Relaxed point defects in Sc2InGe2 (P4/mbm)

Each is one defect in a periodic cell, named by the atoms that it adds and removes. Nearby atoms may have rearranged, and its site needn't be the most stable one. Unless it was free, the lattice is the bulk crystal's, which may come from another functional.

One interstitial H atom (Ge8HIn4Sc8), relaxed in r2SCAN with the lattice free:
21
Lattice="0 0 -7.9149 -7.3315 0.1938 19.7873 -0.2106 6.8849 -19.7873" pbc="T T T"
In -0.212 6.85 -25.694
In -0.212 6.85 -21.825
Sc -2.724 5.581 -15.844
Ge -1.11 4.224 -13.877
Sc -2.507 5.777 -11.887
Ge -4.802 6.189 -9.957
Ge -1.11 4.224 -9.897
Sc -1.179 2.141 -7.93
Ge -4.802 6.189 -5.902
In -3.788 3.557 -5.645
Sc -1.21 2.193 -3.972
Sc -6.303 4.876 -3.972
In -3.788 3.557 -2.299
Ge -2.73 0.95 -2.006
H -4.13 3.757 -0.015
Sc -6.198 4.821 -0.015
Ge -2.73 0.95 1.977
Ge -6.444 2.794 1.981
Sc -5.001 1.288 3.943
Ge -6.444 2.794 5.905
Sc -4.872 1.517 7.9
